Relaxed structures from a DFT study of an adlayer of HCOO on Mo(321)

They can include metastable forms and reference structures, such as a clean host or a free molecule. Learned potentials proposed many of the starting structures, and made any amorphous part.

A slab (C14H14Mo66O28), relaxed in rev-vdW-DF2 with the first 30 atoms held:
122
Lattice="9.9571 0 0 -1.9914 11.1768 0 0 0 25" pbc="T T F"
Mo 0 0 6
Mo 7.966 1.863 6
Mo 5.974 3.726 6
Mo 3.983 5.588 6
Mo 1.991 7.451 6
Mo 0 9.314 6
Mo 2.987 0.532 6.841
Mo 0.996 2.395 6.841
Mo 8.961 4.258 6.841
Mo 6.97 6.121 6.841
Mo 4.978 7.983 6.841
Mo 2.987 9.846 6.841
Mo 5.974 1.065 7.683
Mo 3.983 2.927 7.683
Mo 1.991 4.79 7.683
Mo 0 6.653 7.683
Mo 7.966 8.516 7.683
Mo 5.974 10.379 7.683
Mo 8.961 1.597 8.525
Mo 6.97 3.46 8.525
Mo 4.978 5.322 8.525
Mo 2.987 7.185 8.525
Mo 0.996 9.048 8.525
Mo -0.996 10.911 8.525
Mo 3.983 0.266 9.366
Mo 1.991 2.129 9.366
Mo 0 3.992 9.366
Mo 7.966 5.854 9.366
Mo 5.974 7.717 9.366
Mo 3.983 9.58 9.366
Mo 6.985 0.809 10.19
Mo 4.985 2.67 10.172
Mo 2.979 4.536 10.177
Mo 1.003 6.404 10.228
Mo -0.984 8.246 10.174
Mo 6.976 10.107 10.197
Mo 5.987 5.027 11.05
Mo 0.036 10.591 11.03
Mo 0.043 1.32 11.05
Mo 8.001 3.193 11.063
Mo 3.999 6.911 11.101
Mo 2.032 8.774 11.124
Mo 2.997 1.849 11.877
Mo 1.076 3.769 11.861
Mo 8.964 5.557 11.934
Mo 6.975 7.44 11.913
Mo 5.047 9.363 11.867
Mo 3.001 11.164 11.915
Mo 8.011 0.485 12.681
Mo 5.96 2.303 12.651
Mo -0.104 7.895 12.721
Mo 7.981 9.786 12.73
Mo 3.995 4.128 12.799
Mo 2.011 6.078 12.753
Mo 1.127 1.026 13.418
Mo 9.132 2.996 13.475
Mo 5.077 6.739 13.463
Mo 6.873 4.756 13.597
Mo 3.165 8.74 13.636
Mo 0.952 10.352 13.591
Mo 3.95 1.591 14.344
Mo 7.839 7.069 14.408
Mo 6.148 0.032 14.534
Mo 1.787 3.429 14.524
O 6.503 2.99 14.588
Mo -0.095 5.484 14.588
O 0.514 8.567 14.614
Mo 5.947 9.085 14.595
O 7.859 1.122 14.721
O 3.246 4.833 14.691
O 1.614 6.521 14.746
C 4.506 4.352 14.929
C 1.679 7.868 14.949
O 7.705 10.165 14.852
C 7.711 2.488 15.01
O 5.407 5.377 15.049
O 0.309 2.031 15.132
O 4.372 7.831 15.17
O 2.489 10.138 15.234
O -0.269 10.964 15.307
O 7.947 5.115 15.504
C -1.302 10.326 15.701
H 4.587 3.648 15.764
O 5.269 1.266 15.99
O 2.818 2.319 16.012
H 1.916 8.02 16.019
H 7.817 2.629 16.094
O -0.555 6.904 16.142
O 6.91 7.939 16.07
O 5.204 10.269 16.134
O 0.95 4.417 16.172
H 3.426 6.33 16.259
C 4.068 7.205 16.42
C -0.058 1.858 16.459
C 2.114 9.98 16.61
H -1.305 9.804 16.662
H 1.029 9.913 16.705
C 7.616 4.758 16.813
H -0.322 2.811 16.941
O -0.086 0.785 17.001
H 6.537 4.798 16.981
C 0.002 7.443 17.2
C 5.341 1.772 17.262
C 2.535 1.899 17.261
C 1.472 4.774 17.367
C 7.048 7.882 17.429
O 5.338 2.96 17.481
O 4.461 7.626 17.461
O 2.901 9.919 17.503
C 5.353 10.561 17.453
O 8.45 4.37 17.59
O 2.654 4.916 17.588
H 0.862 6.883 17.615
O 2.946 0.875 17.749
O -0.363 8.481 17.736
H 1.897 2.599 17.822
O 7.426 0.509 17.879
H 7.077 8.878 17.896
H 5.321 1.001 18.038
O 7.144 6.855 18.042
H 0.675 4.869 18.129
H 5.36 9.661 18.084

A slab (C14H14Mo66O28), relaxed in rev-vdW-DF2 with the first 30 atoms held:
122
Lattice="9.9571 0 0 -1.9914 11.1768 0 0 0 25" pbc="T T F"
Mo 0 0 6
Mo 7.966 1.863 6
Mo 5.974 3.726 6
Mo 3.983 5.588 6
Mo 1.991 7.451 6
Mo 0 9.314 6
Mo 2.987 0.532 6.841
Mo 0.996 2.395 6.841
Mo 8.961 4.258 6.841
Mo 6.97 6.121 6.841
Mo 4.978 7.983 6.841
Mo 2.987 9.846 6.841
Mo 5.974 1.065 7.683
Mo 3.983 2.927 7.683
Mo 1.991 4.79 7.683
Mo 0 6.653 7.683
Mo 7.966 8.516 7.683
Mo 5.974 10.379 7.683
Mo 8.961 1.597 8.525
Mo 6.97 3.46 8.525
Mo 4.978 5.322 8.525
Mo 2.987 7.185 8.525
Mo 0.996 9.048 8.525
Mo -0.996 10.911 8.525
Mo 3.983 0.266 9.366
Mo 1.991 2.129 9.366
Mo 0 3.992 9.366
Mo 7.966 5.854 9.366
Mo 5.974 7.717 9.366
Mo 3.983 9.58 9.366
Mo 6.985 0.81 10.196
Mo 4.985 2.674 10.169
Mo 2.976 4.538 10.172
Mo 1.002 6.398 10.21
Mo -0.988 8.254 10.186
Mo 6.972 10.112 10.192
Mo 5.982 5.025 11.047
Mo 0.029 10.592 11.044
Mo 0.033 1.3 11.068
Mo 7.997 3.197 11.055
Mo 3.996 6.914 11.101
Mo 2.047 8.765 11.107
Mo 2.999 1.857 11.864
Mo 1.071 3.766 11.855
Mo 8.951 5.557 11.927
Mo 6.964 7.442 11.92
Mo 5.073 9.373 11.868
Mo 3.007 11.168 11.908
Mo 5.954 2.316 12.648
Mo 8.006 0.51 12.694
Mo 2.001 6.062 12.742
Mo -0.081 7.847 12.688
Mo 3.992 4.135 12.801
Mo 7.991 9.726 12.84
Mo 1.162 1.082 13.466
Mo 9.114 3.01 13.486
Mo 5.065 6.721 13.478
Mo 0.967 10.335 13.538
Mo 6.868 4.77 13.6
Mo 3.22 8.737 13.642
Mo 3.903 1.602 14.337
Mo 7.806 7.097 14.437
Mo 6.1 0.048 14.525
Mo 1.767 3.461 14.538
O 0.625 8.526 14.526
O 6.476 3.014 14.586
Mo -0.1 5.515 14.587
Mo 5.875 9.114 14.605
O 7.796 1.151 14.737
O 3.257 4.823 14.712
O 1.649 6.488 14.737
O 7.402 10.477 14.788
C 4.507 4.337 14.945
C 1.755 7.828 14.926
C 7.679 2.513 15.013
C -1.313 9.953 14.963
O 0.28 2.08 15.109
O 5.409 5.362 15.064
O -0.348 10.922 15.059
O 4.371 7.794 15.198
O 2.47 10.123 15.2
O 7.942 5.142 15.505
H -1.234 9.191 15.735
H 4.59 3.624 15.773
O 5.221 1.262 15.959
O 2.798 2.332 16.01
H 1.959 7.991 15.995
H 7.798 2.671 16.09
O -0.595 6.991 16.058
O 6.869 8.017 16.117
O 0.912 4.456 16.166
H 3.38 6.278 16.244
O 5.133 10.294 16.167
C 3.999 7.16 16.441
C 0.005 1.82 16.478
H 0.974 9.984 16.638
C 2.07 9.986 16.587
C 7.617 4.758 16.817
O 0.238 0.769 16.988
H -0.409 2.719 16.962
H 6.536 4.805 16.988
C -0.15 7.578 17.153
C 5.797 10.892 17.166
C 5.343 1.726 17.257
C 2.572 1.924 17.281
C 1.462 4.829 17.366
O 5.366 2.907 17.499
O 4.329 7.593 17.494
C 6.786 7.81 17.459
H -0.789 8.418 17.495
O 2.848 9.902 17.477
H 6.666 10.32 17.519
O 7.496 0.786 17.647
O 8.446 4.333 17.575
O 2.651 4.846 17.571
O 2.977 0.883 17.736
O 0.871 7.288 17.748
H 1.998 2.649 17.873
H 5.305 0.924 18
O 7.216 6.831 18.015
H 6.318 8.641 17.998
H 0.678 5.004 18.118

A slab (C14H14Mo66O28), relaxed in rev-vdW-DF2 with the first 30 atoms held:
122
Lattice="9.9571 0 0 -1.9914 11.1768 0 0 0 25" pbc="T T F"
Mo 0 0 6
Mo 7.966 1.863 6
Mo 5.974 3.726 6
Mo 3.983 5.588 6
Mo 1.991 7.451 6
Mo 0 9.314 6
Mo 2.987 0.532 6.841
Mo 0.996 2.395 6.841
Mo 8.961 4.258 6.841
Mo 6.97 6.121 6.841
Mo 4.978 7.983 6.841
Mo 2.987 9.846 6.841
Mo 5.974 1.065 7.683
Mo 3.983 2.927 7.683
Mo 1.991 4.79 7.683
Mo 0 6.653 7.683
Mo 7.966 8.516 7.683
Mo 5.974 10.379 7.683
Mo 8.961 1.597 8.525
Mo 6.97 3.46 8.525
Mo 4.978 5.322 8.525
Mo 2.987 7.185 8.525
Mo 0.996 9.048 8.525
Mo -0.996 10.911 8.525
Mo 3.983 0.266 9.366
Mo 1.991 2.129 9.366
Mo 0 3.992 9.366
Mo 7.966 5.854 9.366
Mo 5.974 7.717 9.366
Mo 3.983 9.58 9.366
Mo 6.988 0.803 10.19
Mo 4.986 2.667 10.174
Mo 2.98 4.528 10.176
Mo 1.003 6.409 10.218
Mo -0.989 8.25 10.172
Mo 6.975 10.106 10.199
Mo 5.985 5.021 11.046
Mo 0.034 10.595 11.037
Mo 0.047 1.315 11.057
Mo 8.009 3.186 11.065
Mo 4 6.91 11.096
Mo 2.03 8.783 11.131
Mo 3.002 1.85 11.891
Mo 1.098 3.778 11.852
Mo 8.959 5.558 11.922
Mo 6.967 7.435 11.914
Mo 5.048 9.353 11.874
Mo 3.005 11.158 11.924
Mo 5.974 2.296 12.645
Mo 8.014 0.468 12.696
Mo 2.012 6.082 12.711
Mo -0.113 7.904 12.707
Mo 4.008 4.133 12.813
Mo 7.983 9.776 12.756
Mo 1.116 1.034 13.416
Mo 9.168 3.002 13.447
Mo 5.077 6.729 13.468
Mo 6.877 4.738 13.598
Mo 0.916 10.375 13.623
Mo 3.166 8.733 13.652
Mo 3.947 1.607 14.343
Mo 7.844 7.055 14.41
Mo 6.119 0 14.523
Mo 1.818 3.435 14.535
Mo -0.08 5.486 14.547
O 6.522 2.951 14.6
O 0.517 8.563 14.585
Mo 5.934 9.063 14.632
O 7.838 1.045 14.734
O 3.282 4.834 14.72
O 1.627 6.516 14.696
C 7.755 2.43 14.932
C 4.542 4.351 14.936
C 1.678 7.858 14.933
O 7.689 10.126 14.86
O 5.442 5.377 15.063
O 0.36 2.086 15.193
O 4.36 7.803 15.179
O 2.446 10.108 15.219
O -0.32 10.935 15.447
O 7.976 5.085 15.47
H 4.618 3.636 15.761
C -1.415 10.399 15.784
O 2.868 2.327 16.009
H 8.002 2.657 15.971
H 1.911 7.998 15.991
O 5.328 1.212 16.062
O 0.945 4.472 16.142
O -0.552 6.909 16.087
O 6.911 7.88 16.061
O 5.099 10.184 16.208
H 3.36 6.338 16.269
C 4.083 7.145 16.432
C 0.087 1.911 16.545
C 2.084 10.118 16.611
C 7.619 4.658 16.76
H -1.661 10.182 16.822
H 1.352 10.905 16.835
H 6.539 4.719 16.912
O 9.346 1.032 16.965
C 5.866 1.933 17.058
C -0.039 7.578 17.105
H 0.543 2.679 17.171
H 6.863 1.585 17.386
C 2.887 2.214 17.382
C 1.284 4.944 17.358
C 7.034 7.695 17.424
O 2.547 9.336 17.382
O 8.419 4.137 17.494
O 4.58 7.476 17.456
O -0.483 8.623 17.543
C 5.144 10.414 17.542
O 5.317 2.889 17.566
H 0.846 7.112 17.576
O 2.424 5.137 17.724
H 2.919 3.188 17.884
O 7.32 6.63 17.906
H 4.186 10.789 17.931
O 2.84 1.152 17.951
H 0.39 5.076 17.993
H 6.859 8.618 17.985
O 6.099 10.238 18.255

A slab (C15H15Mo66O30), relaxed in rev-vdW-DF2 with the first 30 atoms held:
126
Lattice="9.9571 0 0 -1.9914 11.1768 0 0 0 25" pbc="T T F"
Mo 0 0 6
Mo 7.966 1.863 6
Mo 5.974 3.726 6
Mo 3.983 5.588 6
Mo 1.991 7.451 6
Mo 0 9.314 6
Mo 2.987 0.532 6.841
Mo 0.996 2.395 6.841
Mo 8.961 4.258 6.841
Mo 6.97 6.121 6.841
Mo 4.978 7.983 6.841
Mo 2.987 9.846 6.841
Mo 5.974 1.065 7.683
Mo 3.983 2.927 7.683
Mo 1.991 4.79 7.683
Mo 0 6.653 7.683
Mo 7.966 8.516 7.683
Mo 5.974 10.379 7.683
Mo 8.961 1.597 8.525
Mo 6.97 3.46 8.525
Mo 4.978 5.322 8.525
Mo 2.987 7.185 8.525
Mo 0.996 9.048 8.525
Mo -0.996 10.911 8.525
Mo 3.983 0.266 9.366
Mo 1.991 2.129 9.366
Mo 0 3.992 9.366
Mo 7.966 5.854 9.366
Mo 5.974 7.717 9.366
Mo 3.983 9.58 9.366
Mo 6.981 0.799 10.208
Mo 4.987 2.664 10.174
Mo 2.985 4.535 10.179
Mo 1.005 6.402 10.19
Mo -0.985 8.249 10.164
Mo 6.974 10.102 10.192
Mo 5.984 5.015 11.049
Mo 0.053 10.593 11.047
Mo 0.035 1.308 11.051
Mo 8.002 3.182 11.053
Mo 3.993 6.904 11.118
Mo 2.054 8.782 11.119
Mo 1.072 3.787 11.838
Mo 3.033 1.866 11.912
Mo 8.952 5.575 11.923
Mo 6.952 7.435 11.914
Mo 5.034 9.346 11.883
Mo 3.053 11.156 11.943
Mo -0.054 7.867 12.619
Mo 7.985 0.485 12.73
Mo 5.968 2.339 12.666
Mo 1.997 6.07 12.722
Mo 7.885 9.74 12.687
Mo 3.96 4.115 12.801
Mo 1.092 1.093 13.347
Mo 9.121 2.989 13.48
Mo 6.929 4.728 13.536
Mo 5.079 6.653 13.48
Mo 1.205 10.438 13.627
Mo 3.282 8.692 13.89
O -0.748 10.401 14.165
O 0.666 8.576 14.425
Mo -0.132 5.536 14.547
Mo 3.891 1.604 14.597
O 6.485 3.012 14.584
Mo 1.734 3.419 14.557
Mo 7.896 7.312 14.571
O 7.721 1.122 14.728
O 3.221 4.797 14.723
O 1.618 6.507 14.711
Mo 5.757 8.918 14.71
O 7.181 10.304 14.695
Mo 4.053 11.151 14.721
O 5.401 5.177 14.903
C -1.613 9.562 14.941
C 7.676 2.493 15.008
C 4.432 4.205 14.974
C 1.671 7.839 14.999
O 0.269 1.98 15.082
O 4.305 7.49 15.33
O 7.875 5.281 15.426
O 3.016 0.006 15.613
O 3.052 9.716 15.835
H 4.523 3.664 15.922
H -1.268 9.547 15.985
H 7.816 2.671 16.078
O 0.791 4.441 16.136
O -0.559 7.007 16.058
H 1.664 7.983 16.075
O 5.257 1.28 16.155
O 2.737 2.514 16.182
O 6.814 8.008 16.291
O 5.312 10.307 16.275
C 0.057 1.597 16.395
H 2.891 6.434 16.424
C 3.948 6.704 16.441
O 0.451 0.545 16.805
C 7.537 4.981 16.772
C 0.888 10.776 16.874
H 9.479 2.371 16.968
H 6.529 5.328 17.015
C 3.089 9.407 17.16
O 0.328 9.743 17.18
O 4.732 6.351 17.27
C -0.213 7.387 17.297
C 5.947 10.884 17.294
C 5.557 1.927 17.351
O 5.707 3.12 17.404
C 1.237 4.785 17.395
H 2.747 8.38 17.374
C 2.507 2.429 17.522
O 8.304 4.403 17.483
H 3.338 0.261 17.613
C 6.516 7.869 17.617
O 7.747 0.847 17.659
O 2.405 4.827 17.693
H 1.463 2.631 17.791
O 0.845 7.078 17.81
H -0.974 7.977 17.806
H 6.681 10.228 17.791
H 5.631 8.456 17.904
H 0.395 4.862 18.096
O 3.394 10.163 18.051
H 5.604 1.224 18.186
O 3.308 2.075 18.347
O 7.178 7.232 18.397

A slab (C15H15Mo66O30), relaxed in rev-vdW-DF2 with the first 30 atoms held:
126
Lattice="9.9571 0 0 -1.9914 11.1768 0 0 0 25" pbc="T T F"
Mo 0 0 6
Mo 7.966 1.863 6
Mo 5.974 3.726 6
Mo 3.983 5.588 6
Mo 1.991 7.451 6
Mo 0 9.314 6
Mo 2.987 0.532 6.841
Mo 0.996 2.395 6.841
Mo 8.961 4.258 6.841
Mo 6.97 6.121 6.841
Mo 4.978 7.983 6.841
Mo 2.987 9.846 6.841
Mo 5.974 1.065 7.683
Mo 3.983 2.927 7.683
Mo 1.991 4.79 7.683
Mo 0 6.653 7.683
Mo 7.966 8.516 7.683
Mo 5.974 10.379 7.683
Mo 8.961 1.597 8.525
Mo 6.97 3.46 8.525
Mo 4.978 5.322 8.525
Mo 2.987 7.185 8.525
Mo 0.996 9.048 8.525
Mo -0.996 10.911 8.525
Mo 3.983 0.266 9.366
Mo 1.991 2.129 9.366
Mo 0 3.992 9.366
Mo 7.966 5.854 9.366
Mo 5.974 7.717 9.366
Mo 3.983 9.58 9.366
Mo 6.983 0.799 10.209
Mo 4.993 2.663 10.179
Mo 2.982 4.536 10.173
Mo 1.005 6.404 10.195
Mo -0.98 8.246 10.159
Mo 6.973 10.105 10.187
Mo 5.985 5.014 11.05
Mo 0.033 1.309 11.052
Mo 8.002 3.179 11.06
Mo 3.985 6.905 11.101
Mo 2.047 8.783 11.128
Mo 0.053 10.597 11.052
Mo 1.067 3.791 11.831
Mo 3.035 1.869 11.911
Mo -0.995 5.581 11.912
Mo 6.95 7.436 11.902
Mo 5.029 9.352 11.881
Mo 3.052 11.157 11.96
Mo -0.045 7.875 12.622
Mo 5.982 2.331 12.671
Mo 7.933 9.718 12.667
Mo 8.01 0.474 12.762
Mo 3.952 4.134 12.771
Mo 2.005 6.06 12.758
Mo 1.089 1.12 13.355
Mo 5.058 6.659 13.448
Mo 9.114 2.995 13.497
Mo 6.98 4.745 13.554
Mo 1.167 10.445 13.654
Mo 3.218 8.673 13.894
O -0.798 10.473 14.253
Mo 1.707 3.44 14.539
O 0.574 8.605 14.466
O 7.064 10.323 14.55
Mo 3.856 1.614 14.56
O 6.491 3.03 14.601
Mo -0.2 5.555 14.588
Mo 7.855 7.29 14.552
O 7.697 1.129 14.734
O 3.207 4.816 14.726
O 1.539 6.543 14.719
Mo 5.675 8.887 14.682
Mo 4.037 11.139 14.707
O 5.396 5.181 14.829
C 4.433 4.2 14.895
C 8.231 9.617 14.881
C 7.674 2.49 15.029
C 1.584 7.877 15.036
O 0.292 1.991 15.107
O 4.208 7.42 15.307
O 7.846 5.257 15.483
O 3.048 0.035 15.64
H 4.584 3.629 15.813
O 3.071 9.701 15.833
H -1.533 9.5 15.966
O 5.264 1.28 16.135
H 7.826 2.643 16.103
O 0.738 4.459 16.149
O -0.68 7.106 16.122
H 1.549 8.016 16.118
O 2.732 2.575 16.163
O 6.666 7.874 16.219
O 5.335 10.296 16.24
C 0.162 1.603 16.446
H 2.703 6.511 16.425
C 3.788 6.616 16.372
O 0.489 0.518 16.813
C 7.473 4.858 16.789
H 6.399 4.985 16.946
C 0.91 10.982 16.959
H -0.28 2.404 17.058
O 4.54 6.075 17.134
C 3.145 9.349 17.149
H 2.789 8.322 17.328
C 5.965 10.843 17.282
C 5.489 1.771 17.386
C 2.929 3.11 17.422
H 3.372 4.12 17.428
C -0.694 7.658 17.364
O 0.883 9.872 17.434
O 8.274 4.39 17.545
C 0.918 4.774 17.458
C 6.355 7.652 17.53
H 2.82 0.719 17.561
O 7.778 0.809 17.65
O 5.485 2.964 17.6
O -1.235 8.709 17.618
O 1.417 5.808 17.837
H 6.678 10.16 17.776
H 5.537 8.31 17.872
H 5.577 0.986 18.147
H -0.153 7.063 18.11
O 3.558 10.032 18.053
H 0.569 3.994 18.151
O 6.928 6.868 18.238
O 2.601 2.516 18.417

A slab (C15H15Mo66O30), relaxed in rev-vdW-DF2 with the first 30 atoms held:
126
Lattice="9.9571 0 0 -1.9914 11.1768 0 0 0 25" pbc="T T F"
Mo 0 0 6
Mo 7.966 1.863 6
Mo 5.974 3.726 6
Mo 3.983 5.588 6
Mo 1.991 7.451 6
Mo 0 9.314 6
Mo 2.987 0.532 6.841
Mo 0.996 2.395 6.841
Mo 8.961 4.258 6.841
Mo 6.97 6.121 6.841
Mo 4.978 7.983 6.841
Mo 2.987 9.846 6.841
Mo 5.974 1.065 7.683
Mo 3.983 2.927 7.683
Mo 1.991 4.79 7.683
Mo 0 6.653 7.683
Mo 7.966 8.516 7.683
Mo 5.974 10.379 7.683
Mo 8.961 1.597 8.525
Mo 6.97 3.46 8.525
Mo 4.978 5.322 8.525
Mo 2.987 7.185 8.525
Mo 0.996 9.048 8.525
Mo -0.996 10.911 8.525
Mo 3.983 0.266 9.366
Mo 1.991 2.129 9.366
Mo 0 3.992 9.366
Mo 7.966 5.854 9.366
Mo 5.974 7.717 9.366
Mo 3.983 9.58 9.366
Mo 6.986 0.802 10.207
Mo 4.979 2.668 10.166
Mo 2.977 4.531 10.197
Mo 1.006 6.398 10.193
Mo -0.973 8.252 10.188
Mo 6.967 10.118 10.171
Mo 6.003 5.018 11.021
Mo 0.023 1.339 11.093
Mo 8.026 3.17 11.093
Mo 4.017 6.878 11.069
Mo 2.044 8.79 11.073
Mo 0.037 10.61 11.059
Mo 2.991 1.847 11.917
Mo 1.095 3.795 11.873
Mo 6.996 7.425 11.878
Mo 5.017 9.314 11.921
Mo 3.018 11.17 11.882
Mo -0.992 5.589 11.965
Mo 5.942 2.313 12.646
Mo 0.024 7.93 12.658
Mo 7.807 9.787 12.663
Mo 7.965 0.451 12.758
Mo 4.013 4.145 12.8
Mo 1.988 6.155 12.774
Mo 1.05 1.069 13.414
Mo 5.15 6.692 13.432
Mo 6.922 4.685 13.506
Mo 3.121 8.604 13.523
Mo 1.132 10.394 13.608
Mo 9.208 3.13 13.691
O -1.432 10.501 14.439
Mo 3.973 11.03 14.419
Mo 3.82 1.543 14.466
O 6.618 2.843 14.509
Mo 7.722 7.425 14.521
O 0.103 8.843 14.505
Mo 1.872 3.512 14.57
Mo 0.006 5.639 14.556
O 3.363 4.92 14.712
O 7.755 0.829 14.772
C 4.605 4.332 14.893
O 1.691 6.793 14.912
C 7.761 2.172 14.972
O 5.595 5.289 14.988
Mo 5.803 9.094 14.987
C -1.128 9.255 14.979
O 4.351 7.605 15.134
O 0.412 2.093 15.16
O 8.355 4.502 15.196
O 2.297 8.838 15.488
O 1.022 11.081 15.591
H 4.687 3.632 15.727
C 1.704 7.784 15.768
O 5.283 1.191 15.94
H 7.909 2.356 16.04
O 0.967 4.568 16.144
O -0.871 6.854 16.073
H -1.135 9.345 16.07
O 2.925 2.583 16.16
O 6.544 7.56 16.328
O 4.378 9.984 16.273
O 6.879 10.158 16.344
C 0.313 1.767 16.522
H 4.521 5.971 16.474
C 4.163 6.995 16.456
C 7.926 4.531 16.58
H 6.959 5.03 16.665
H 1.308 7.615 16.767
C 0.98 10.691 16.875
O 0.886 0.818 16.96
C 5.739 1.817 17.066
H -0.291 2.504 17.067
O 5.815 3.018 17.179
O 0.464 9.673 17.29
C 1.462 4.894 17.389
C -0.757 7.288 17.357
O 3.659 7.582 17.355
H 3.446 0.241 17.543
C 2.798 2.501 17.511
O 8.576 4.066 17.459
C 6.715 10.822 17.474
O 8.172 0.738 17.585
O 2.61 5.197 17.585
H -1.405 8.15 17.568
C 4.001 9.99 17.563
C 6.46 7.424 17.692
H 2.949 10.274 17.691
H 6.055 1.119 17.851
H 1.862 2.921 17.893
H 0.699 4.755 18.166
O 0.007 6.826 18.164
H 6.103 8.343 18.186
O 3.59 1.985 18.26
O 6.693 6.383 18.256
H 7.204 10.329 18.339
O 4.718 9.729 18.504

A slab (C15H15Mo66O30), relaxed in rev-vdW-DF2 with the first 30 atoms held:
126
Lattice="9.9571 0 0 -1.9914 11.1768 0 0 0 25" pbc="T T F"
Mo 0 0 6
Mo 7.966 1.863 6
Mo 5.974 3.726 6
Mo 3.983 5.588 6
Mo 1.991 7.451 6
Mo 0 9.314 6
Mo 2.987 0.532 6.841
Mo 0.996 2.395 6.841
Mo 8.961 4.258 6.841
Mo 6.97 6.121 6.841
Mo 4.978 7.983 6.841
Mo 2.987 9.846 6.841
Mo 5.974 1.065 7.683
Mo 3.983 2.927 7.683
Mo 1.991 4.79 7.683
Mo 0 6.653 7.683
Mo 7.966 8.516 7.683
Mo 5.974 10.379 7.683
Mo 8.961 1.597 8.525
Mo 6.97 3.46 8.525
Mo 4.978 5.322 8.525
Mo 2.987 7.185 8.525
Mo 0.996 9.048 8.525
Mo -0.996 10.911 8.525
Mo 3.983 0.266 9.366
Mo 1.991 2.129 9.366
Mo 0 3.992 9.366
Mo 7.966 5.854 9.366
Mo 5.974 7.717 9.366
Mo 3.983 9.58 9.366
Mo 6.973 10.113 10.143
Mo 6.98 0.827 10.189
Mo 4.969 2.687 10.175
Mo 2.977 4.55 10.206
Mo 1.008 6.388 10.221
Mo -0.955 8.224 10.2
Mo 0.039 10.601 11.033
Mo 0.043 1.342 11.091
Mo 8.016 3.194 11.089
Mo 6.007 5.03 11.058
Mo 4.017 6.884 11.102
Mo 2.033 8.787 11.077
Mo 4.984 0.03 11.822
Mo 5.014 9.335 11.825
Mo 2.98 1.844 11.927
Mo 1.089 3.788 11.887
Mo 7.009 7.424 11.917
Mo -0.981 5.564 12.037
Mo 7.942 0.506 12.638
Mo 7.909 9.796 12.557
Mo 5.919 2.353 12.665
Mo 0.028 7.906 12.743
Mo 3.965 4.118 12.814
Mo 1.993 6.155 12.872
Mo 1.023 0.919 13.487
Mo 5.148 6.749 13.463
Mo 3.118 8.677 13.494
Mo 9.246 2.995 13.616
Mo 6.868 4.71 13.56
Mo 1.141 10.455 13.604
Mo 4.053 11.014 14.308
O 8.128 1.399 14.52
Mo 3.844 1.526 14.475
O 0.012 9.019 14.484
Mo 6.081 9.203 14.476
O 6.478 2.987 14.617
Mo 1.79 3.417 14.592
O 3.199 4.917 14.644
O 8.022 10.297 14.572
Mo -0.067 5.545 14.711
Mo 7.896 7.235 14.67
C 4.452 4.395 14.937
C 7.708 2.582 15.042
O 5.403 5.364 14.993
O 1.642 6.703 14.982
O 4.543 7.876 15.12
C -1.202 9.191 15.109
O 0.466 1.938 15.255
O 7.848 5.223 15.517
O 2.294 8.752 15.459
O 5.231 10.431 15.698
O 0.956 11.101 15.654
H 4.494 3.736 15.809
C 1.776 7.679 15.83
O 5.362 1.077 15.863
O 2.913 2.492 16.138
H 7.841 2.664 16.125
O 0.93 4.416 16.247
H -1.061 9.378 16.181
O -0.623 6.94 16.252
O 6.758 8.236 16.282
C 0.059 1.57 16.545
H 4.232 6.396 16.549
C 4.312 7.488 16.467
C 7.51 4.968 16.84
C 1.299 10.476 16.826
O 0.078 0.437 16.919
H 1.508 7.516 16.88
C 5.87 1.586 17.014
H -0.276 2.451 17.123
H 6.5 5.331 17.088
H 2.351 10.591 17.115
C 2.692 2.181 17.433
O 5.683 2.725 17.371
C 1.569 4.782 17.411
O 4.145 8.271 17.353
H 6.314 9.909 17.381
O 2.729 5.111 17.463
C 6.648 8.866 17.485
O 0.492 9.848 17.474
H 6.477 0.841 17.561
O 8.268 4.425 17.597
C -0.599 7.071 17.608
H 1.814 2.683 17.871
H 8.414 7.44 18.036
O 3.361 1.419 18.087
H 0.906 4.651 18.281
O 0.383 6.82 18.269
O 6.863 8.322 18.545
O 7.92 0.35 19.267
O 0.373 1.881 19.617
H 1.754 0.369 19.785
C 0.724 0.761 19.862
C 6.508 10.894 20.104
O 7.873 10.925 20.344
H 6.061 10.15 20.785
